Relaxed structures: Fm-3m NbN(100) on P6422 TaSi2(0001)

12 cells of NbN(100) on 6 of TaSi2(0001), with [011] along [11-20]; the film is strained by +4.2% and −2.7% in the plane and +0.1% along its normal. The learned potential PET-MAD placed the film on the substrate, for up to three pairs of terminations. DFT then relaxed up to 6 Å on each side of the interface, with the rest of the substrate held and the rest of the film rigid, and the same atoms of each slab alone.

The interface (72 N, 72 Nb, 72 Si and 36 Ta atoms), relaxed in r2SCAN+rVV10:
252
Lattice="-9.5344 0 0 2.3836 -12.3856 0 0 0 38.4" pbc="T T F"
Si -3.544 -11.658 6.964
Si 1.224 -11.658 6.964
Si -3.612 -8.982 6.965
Si 1.156 -8.982 6.965
Si -5.927 -7.529 6.964
Si -1.16 -7.529 6.964
Si -5.995 -4.854 6.965
Si -1.228 -4.854 6.965
Si -8.311 -3.4 6.964
Si -3.544 -3.4 6.964
Si -8.379 -0.725 6.965
Si -3.612 -0.725 6.965
Ta -5.958 -10.321 7.072
Ta -1.191 -10.321 7.072
Ta -8.341 -6.193 7.072
Ta -3.574 -6.193 7.072
Ta -5.958 -2.064 7.072
Ta -1.191 -2.064 7.072
Si -7.152 -11.078 9.168
Si -2.385 -11.078 9.168
Si -4.764 -9.568 9.168
Si 0.003 -9.568 9.168
Ta -7.152 -8.257 9.165
Ta -2.385 -8.257 9.165
Si -4.768 -6.95 9.168
Si -0.001 -6.95 9.168
Si -7.148 -5.439 9.168
Si -2.38 -5.439 9.168
Ta -4.768 -4.128 9.165
Ta -0.001 -4.128 9.165
Si -7.152 -2.821 9.168
Si -2.385 -2.821 9.168
Si -4.764 -1.311 9.168
Si 0.003 -1.311 9.168
Ta -7.152 0 9.165
Ta -2.385 0 9.165
Si -6.011 -11.72 11.335
Si -1.244 -11.72 11.335
Ta -3.576 -10.321 11.331
Ta 1.192 -10.321 11.331
Si -5.908 -8.919 11.334
Si -1.141 -8.919 11.334
Si -3.627 -7.592 11.335
Si 1.14 -7.592 11.335
Ta -5.959 -6.193 11.331
Ta -1.192 -6.193 11.331
Si -8.292 -4.791 11.334
Si -3.525 -4.791 11.334
Si -6.011 -3.463 11.335
Si -1.244 -3.463 11.335
Ta -8.343 -2.064 11.331
Ta -3.576 -2.064 11.331
Si -5.908 -0.662 11.334
Si -1.141 -0.662 11.334
Si -3.511 -11.73 13.531
Si 1.249 -11.734 13.525
Ta -5.948 -10.32 13.536
Ta -1.206 -10.324 13.544
Si -3.638 -8.912 13.516
Si 1.126 -8.911 13.497
Si -5.877 -7.604 13.488
Si -1.134 -7.607 13.493
Ta -8.342 -6.189 13.517
Ta -3.577 -6.191 13.524
Si -6.02 -4.773 13.498
Si -1.269 -4.779 13.496
Si -8.28 -3.477 13.509
Si -3.519 -3.47 13.52
Ta -5.957 -2.064 13.548
Ta -1.199 -2.068 13.547
Si -8.398 -0.657 13.526
Si -3.649 -0.655 13.534
Ta -7.106 -8.281 15.632
Ta -0.027 -12.366 15.726
Si -7.11 -11.106 15.699
Si 0.017 -9.556 15.673
Ta -2.382 -8.241 15.677
Si -0.029 -6.951 15.659
Si -4.794 -6.947 15.695
Si -7.117 -5.444 15.682
Si -2.361 -5.437 15.699
Ta -4.776 -4.143 15.689
Ta -0.031 -4.123 15.661
Si -7.183 -2.829 15.721
Si -0.012 -1.309 15.728
Ta -7.115 -0.025 15.731
Si -2.412 -11.058 15.807
Si -4.706 -9.595 15.772
Si -2.432 -2.805 15.755
Si -4.751 -1.305 15.78
Si 1.268 -7.52 17.721
Ta 1.264 -10.258 17.779
Si -3.567 -7.42 17.846
Si -8.403 -4.917 17.769
Si -5.988 -11.867 17.897
Si -5.945 -8.93 17.881
Si -1.089 -8.912 17.864
Ta -1.108 -6.233 17.943
Si -3.574 -4.922 17.852
Si -6.01 -3.48 17.904
Si -1.259 -3.5 17.899
Ta -8.476 -2.189 17.934
Si -1.182 -0.538 17.912
Si -1.194 -11.495 18.004
Ta -6.013 -6.161 17.985
Ta -3.627 -2.25 18.013
Si -6.034 -1.006 17.969
Ta -3.496 -10.016 18.117
Nb -5.648 -10.574 19.985
Nb 0.813 -7.994 20.113
Nb -2.181 -7.85 20.084
Nb -7.629 -4.203 20.063
Nb -1.394 -1.685 20.093
Nb -5.132 -7.665 20.157
N -0.583 -6.357 20.236
N -6.448 -5.975 20.248
Nb -2.044 -4.764 20.156
Nb -4.801 -4.425 20.151
N 0.358 -2.795 20.24
N -3.78 -9.392 20.348
N -3.206 -2.817 20.297
N -3.91 -12.006 20.358
Nb 0.883 -10.951 20.42
Nb -7.71 -1.121 20.396
Nb -2.164 -10.904 20.549
N -3.532 -6.217 20.538
Nb -4.736 -1.229 20.467
N -7.034 -12.268 20.609
N -0.647 -9.341 20.635
N -6.939 -9.054 20.62
N -6.248 -2.783 20.628
N -2.92 -0.033 20.636
N -8.173 -4.617 22.286
N -1.651 -4.447 22.277
N 1.242 -7.532 22.422
Nb -3.775 -12.25 22.53
N -5.386 -10.717 22.491
N -2.068 -7.727 22.496
N -5.144 -7.619 22.515
Nb -0.417 -6.196 22.498
Nb -6.55 -5.941 22.547
N -4.814 -4.484 22.482
N 0.943 -10.743 22.598
Nb -3.779 -9.317 22.637
Nb -3.349 -6.032 22.641
Nb -3.126 -2.894 22.595
Nb 0.131 -2.937 22.581
N -4.781 -1.54 22.616
N -7.841 -1.402 22.586
N -1.421 -1.413 22.555
Nb -6.945 -12.142 22.721
N -2.092 -10.674 22.679
Nb -6.942 -9.186 22.681
Nb -0.415 -9.053 22.721
Nb -6.468 -3.136 22.704
Nb -3.102 -0.019 22.729
Nb -1.77 -4.547 24.492
Nb -8.086 -4.394 24.639
Nb -5.147 -10.642 24.736
Nb 1.146 -7.732 24.721
Nb -1.733 -7.509 24.734
N -6.829 -6.171 24.711
N -0.11 -5.948 24.721
Nb -5.026 -4.729 24.744
N -7.006 -12.246 24.842
N -0.506 -12.092 24.834
Nb -2.333 -10.85 24.827
Nb 1.162 -10.52 24.78
N -0.639 -9.355 24.83
N -6.637 -9.038 24.816
N -3.528 -9.022 24.766
Nb -5.046 -7.422 24.768
N -3.294 -6.048 24.823
N -3.393 -3.139 24.76
N -0.239 -3.028 24.756
N -6.254 -2.897 24.817
Nb -8.024 -1.617 24.778
Nb -1.794 -1.572 24.767
Nb -4.606 -1.333 24.763
N -6.381 -0.077 24.752
Nb -7.004 -12.262 26.928
Nb -3.826 -12.262 26.928
Nb -0.648 -12.262 26.928
N -5.309 -10.71 26.928
N -2.131 -10.71 26.928
N 1.047 -10.71 26.928
Nb -6.805 -9.166 26.928
Nb -3.627 -9.166 26.928
Nb -0.449 -9.166 26.928
N -5.11 -7.614 26.928
N -1.932 -7.614 26.928
N 1.246 -7.614 26.928
Nb -6.607 -6.07 26.928
Nb -3.429 -6.07 26.928
Nb -0.25 -6.07 26.928
N -8.09 -4.518 26.928
N -4.912 -4.518 26.928
N -1.734 -4.518 26.928
Nb -6.408 -2.973 26.928
Nb -3.23 -2.973 26.928
Nb -0.052 -2.973 26.928
N -7.891 -1.421 26.928
N -4.713 -1.421 26.928
N -1.535 -1.421 26.928
N -6.986 -12.247 29.088
N -3.808 -12.247 29.088
N -0.63 -12.247 29.088
N -6.788 -9.15 29.088
N -3.61 -9.15 29.088
N -0.431 -9.15 29.088
N -6.589 -6.054 29.088
N -3.411 -6.054 29.088
N -0.233 -6.054 29.088
N -6.391 -2.957 29.088
N -3.212 -2.957 29.088
N -0.034 -2.957 29.088
Nb -5.302 -10.701 29.274
Nb -2.124 -10.701 29.274
Nb 1.054 -10.701 29.274
Nb -5.103 -7.605 29.274
Nb -1.925 -7.605 29.274
Nb 1.253 -7.605 29.274
Nb -8.083 -4.508 29.274
Nb -4.905 -4.508 29.274
Nb -1.727 -4.508 29.274
Nb -7.884 -1.412 29.274
Nb -4.706 -1.412 29.274
Nb -1.528 -1.412 29.274
Nb -7.008 -12.265 31.19
Nb -3.83 -12.265 31.19
Nb -0.652 -12.265 31.19
Nb -6.809 -9.169 31.19
Nb -3.631 -9.169 31.19
Nb -0.453 -9.169 31.19
Nb -6.611 -6.072 31.19
Nb -3.433 -6.072 31.19
Nb -0.254 -6.072 31.19
Nb -6.412 -2.976 31.19
Nb -3.234 -2.976 31.19
Nb -0.056 -2.976 31.19
N -5.313 -10.713 31.468
N -2.135 -10.713 31.468
N 1.044 -10.713 31.468
N -5.114 -7.617 31.468
N -1.936 -7.617 31.468
N 1.242 -7.617 31.468
N -8.094 -4.521 31.468
N -4.915 -4.521 31.468
N -1.737 -4.521 31.468
N -7.895 -1.424 31.468
N -4.717 -1.424 31.468
N -1.539 -1.424 31.468

The strained slab of Fm-3m NbN(100) alone (72 N and 72 Nb atoms), relaxed in r2SCAN+rVV10:
144
Lattice="-9.5344 0 0 2.3836 -12.3856 0 0 0 25.6" pbc="T T F"
N -6.696 -9.09 7.145
N -3.53 -9.125 7.102
N -3.463 -6.09 7.093
N -3.314 -3.034 7.134
N -6.631 -6.044 7.214
N -0.125 -3 7.204
N -6.435 -2.926 7.216
N -3.841 -12.25 7.269
N -0.677 -12.299 7.329
N -6.987 -12.214 7.306
N -0.406 -9.19 7.283
N -0.254 -6.067 7.337
Nb -2.153 -10.793 7.549
Nb 1.249 -10.569 7.529
Nb -5.12 -10.55 7.492
Nb -1.963 -7.669 7.497
Nb 1.24 -7.641 7.534
Nb -5.063 -7.543 7.47
Nb -1.879 -4.641 7.492
Nb -4.97 -4.528 7.513
Nb -8.041 -4.404 7.519
Nb -1.742 -1.573 7.523
Nb -8.064 -1.456 7.546
Nb -4.792 -1.46 7.528
Nb -6.87 -9.218 9.441
Nb -3.671 -9.222 9.437
Nb -3.324 -5.993 9.403
Nb -7.002 -12.264 9.535
N -5.091 -7.585 9.533
Nb -6.512 -5.924 9.502
Nb -6.468 -3.094 9.537
Nb -3.12 -2.859 9.458
Nb 0.048 -2.843 9.463
Nb -0.749 -12.35 9.592
Nb -3.713 -12.13 9.551
N 0.959 -10.758 9.595
N -5.354 -10.731 9.591
N -1.973 -10.572 9.587
Nb -0.327 -9.013 9.56
N -2.037 -7.704 9.563
N 1.389 -7.457 9.573
Nb -0.351 -6.159 9.607
N -8.216 -4.587 9.587
N -4.76 -4.409 9.592
N -1.639 -4.428 9.565
N -4.824 -1.502 9.576
N -7.737 -1.328 9.59
N -1.49 -1.337 9.624
N -3.443 -6.003 11.63
N -3.933 -12.337 11.732
N -6.857 -12.1 11.723
N -0.564 -9.225 11.747
N -6.627 -9.064 11.669
N -3.5 -9.047 11.668
Nb 1.207 -7.774 11.748
N -6.714 -6.128 11.707
N -0.132 -3.056 11.69
N -3.187 -2.928 11.75
N -6.289 -2.824 11.73
N -0.484 -12.147 11.761
Nb -2.224 -10.823 11.752
Nb -5.118 -10.552 11.845
Nb 1.182 -10.526 11.826
Nb -5.018 -7.473 11.826
Nb -1.828 -7.461 11.76
N -0.06 -5.996 11.764
Nb -5.084 -4.612 11.763
Nb -1.775 -4.646 11.796
Nb -7.974 -4.375 11.808
Nb -8.028 -1.501 11.765
Nb -4.607 -1.259 11.766
Nb -1.314 -1.298 11.842
Nb -7.061 -12.293 13.926
Nb -3.883 -12.293 13.926
Nb -0.705 -12.293 13.926
N -5.366 -10.741 13.925
N -2.188 -10.741 13.925
N 0.99 -10.741 13.925
Nb -6.863 -9.197 13.926
Nb -3.685 -9.197 13.926
Nb -0.506 -9.197 13.926
N -5.168 -7.644 13.925
N -1.99 -7.644 13.925
N 1.189 -7.644 13.925
Nb -6.664 -6.1 13.926
Nb -3.486 -6.1 13.926
Nb -0.308 -6.1 13.926
N -8.147 -4.548 13.925
N -4.969 -4.548 13.925
N -1.791 -4.548 13.925
Nb -6.465 -3.004 13.926
Nb -3.287 -3.004 13.926
Nb -0.109 -3.004 13.926
N -7.949 -1.452 13.925
N -4.77 -1.452 13.925
N -1.592 -1.452 13.925
N -7.044 -12.277 16.085
N -3.866 -12.277 16.085
N -0.688 -12.277 16.085
N -6.845 -9.181 16.085
N -3.667 -9.181 16.085
N -0.489 -9.181 16.085
N -6.647 -6.084 16.085
N -3.468 -6.084 16.085
N -0.29 -6.084 16.085
N -6.448 -2.988 16.085
N -3.27 -2.988 16.085
N -0.092 -2.988 16.085
Nb -5.359 -10.732 16.271
Nb -2.181 -10.732 16.271
Nb 0.997 -10.732 16.271
Nb -5.161 -7.635 16.271
Nb -1.983 -7.635 16.271
Nb 1.196 -7.635 16.271
Nb -8.14 -4.539 16.271
Nb -4.962 -4.539 16.271
Nb -1.784 -4.539 16.271
Nb -7.942 -1.442 16.271
Nb -4.764 -1.442 16.271
Nb -1.585 -1.442 16.271
Nb -7.065 -12.296 18.187
Nb -3.887 -12.296 18.187
Nb -0.709 -12.296 18.187
Nb -6.867 -9.199 18.187
Nb -3.689 -9.199 18.187
Nb -0.51 -9.199 18.187
Nb -6.668 -6.103 18.187
Nb -3.49 -6.103 18.187
Nb -0.312 -6.103 18.187
Nb -6.47 -3.006 18.187
Nb -3.291 -3.006 18.187
Nb -0.113 -3.006 18.187
N -5.37 -10.744 18.465
N -2.192 -10.744 18.465
N 0.986 -10.744 18.465
N -5.171 -7.647 18.465
N -1.993 -7.647 18.465
N 1.185 -7.647 18.465
N -8.151 -4.551 18.465
N -4.973 -4.551 18.465
N -1.795 -4.551 18.465
N -7.952 -1.455 18.465
N -4.774 -1.455 18.465
N -1.596 -1.455 18.465
